Relaxed point defects in Tb6Zr6N11 (C2/m)

Each is one defect in a periodic cell, named by the atoms that it adds and removes. Nearby atoms may have rearranged, and its site needn't be the most stable one. Unless it was free, the lattice is the bulk crystal's, which may come from another functional.

O in place of one N atom (N65OTb36Zr36), relaxed in r2SCAN:
138
Lattice="8.7193 -5.0341 -0.0005 8.7193 5.0341 -0.0005 15.4992 0 22.0287" pbc="T T T"
Tb 8.718 -5.033 0.003
Tb 2.908 -1.672 0.003
Tb 8.718 -1.671 -0.001
Tb 5.813 -0.001 0
Tb 8.718 1.669 0.002
Tb 14.532 1.671 0
N 9.705 -3.347 1.459
N 6.782 -1.679 1.459
O 12.595 -1.678 1.457
N 3.875 0.019 1.459
N 9.704 -0.009 1.458
N 15.483 -0.01 1.459
N 6.766 1.688 1.458
N 12.595 1.658 1.459
N 9.689 3.356 1.459
Tb 16.469 -1.678 2.843
Tb 10.656 1.678 2.843
Tb 16.47 1.679 2.842
Tb 13.564 3.356 2.842
Tb 13.573 -3.373 2.867
Tb 10.636 -1.678 2.867
Tb 7.749 -0.001 2.909
Tb 13.574 0.019 2.936
Tb 19.375 0 2.908
N 11.63 -3.35 4.387
N 8.733 -1.682 4.378
N 14.529 -1.679 4.39
N 5.802 0.01 4.379
N 11.625 -0.004 4.391
N 17.438 -0.001 4.399
N 8.72 1.679 4.4
N 14.529 1.672 4.383
N 11.625 3.356 4.399
Zr 9.628 -3.254 5.622
Zr 15.443 -3.252 5.624
Zr 12.534 -1.781 5.623
Zr 3.991 0 5.621
Zr 9.805 0.003 5.622
Zr 15.62 -0.001 5.621
Zr 12.532 1.782 5.623
Zr 9.628 3.252 5.622
Zr 15.441 3.253 5.615
N 13.563 -3.361 6.958
N 10.657 -1.673 6.958
N 16.471 -1.672 6.958
N 10.657 1.675 6.959
N 16.47 1.673 6.956
N 13.564 3.362 6.956
Zr 11.684 -3.258 8.285
Zr 17.497 -3.257 8.288
Zr 14.591 -1.777 8.286
Zr 11.515 0 8.288
Zr 17.327 0 8.287
Zr 23.142 0 8.285
Zr 14.591 1.778 8.284
Zr 11.685 3.257 8.286
Zr 17.497 3.259 8.284
N 15.502 -3.361 9.518
N 12.596 -1.674 9.518
N 18.409 -1.672 9.518
N 9.682 0 9.517
N 15.495 0.001 9.517
N 21.308 0.001 9.515
N 12.596 1.673 9.517
N 18.409 1.674 9.517
N 15.502 3.361 9.516
Tb 13.563 -3.356 11.013
Tb 10.656 -1.678 11.013
Tb 16.469 -1.678 11.014
Tb 7.75 0 11.014
Tb 13.563 0 11.013
Tb 19.375 0 11.013
Tb 10.656 1.678 11.014
Tb 16.469 1.678 11.013
Tb 13.563 3.357 11.013
N 17.435 -3.36 12.51
N 14.529 -1.673 12.51
N 20.342 -1.673 12.51
N 11.63 0 12.51
N 17.443 0 12.51
N 23.256 0 12.51
N 14.529 1.673 12.509
N 20.342 1.674 12.508
N 17.436 3.361 12.509
Zr 15.441 -3.257 13.741
Zr 21.253 -3.256 13.74
Zr 18.347 -1.777 13.741
Zr 9.798 0 13.74
Zr 15.61 0 13.74
Zr 21.424 0 13.738
Zr 18.347 1.777 13.74
Zr 15.44 3.257 13.74
Zr 21.253 3.257 13.74
N 19.374 -3.361 15.07
N 16.468 -1.673 15.071
N 22.281 -1.673 15.069
N 16.468 1.673 15.07
N 22.282 1.673 15.07
N 19.375 3.361 15.069
Zr 17.498 -3.251 16.409
Zr 23.31 -3.252 16.406
Zr 20.405 -1.782 16.406
Zr 17.317 0 16.41
Zr 23.131 0 16.408
Zr 28.944 0 16.406
Zr 20.404 1.783 16.404
Zr 17.498 3.251 16.405
Zr 23.311 3.252 16.408
N 21.311 -3.357 17.63
N 18.403 -1.679 17.635
N 24.218 -1.678 17.63
N 15.502 -0.001 17.635
N 21.313 0 17.629
N 27.126 0 17.627
N 18.405 1.677 17.628
N 24.218 1.679 17.635
N 21.311 3.356 17.628
Tb 13.563 0.002 19.117
Tb 19.377 -0.002 19.116
Tb 25.185 -0.001 19.115
Tb 19.377 -3.354 19.183
Tb 16.468 -1.678 19.189
Tb 22.281 -1.679 19.188
Tb 16.465 1.678 19.183
Tb 22.282 1.675 19.182
Tb 19.375 3.356 19.181
N 23.25 -3.357 20.57
N 20.342 -1.679 20.57
N 26.164 -1.68 20.582
N 17.443 0.01 20.586
N 23.25 0.001 20.57
N 29.057 -0.008 20.581
N 20.339 1.686 20.582
N 26.162 1.668 20.587
N 23.237 3.356 20.587
Tb 27.113 0.018 22.002
Tb 18.395 1.651 22.003
Tb 21.334 3.363 22.002
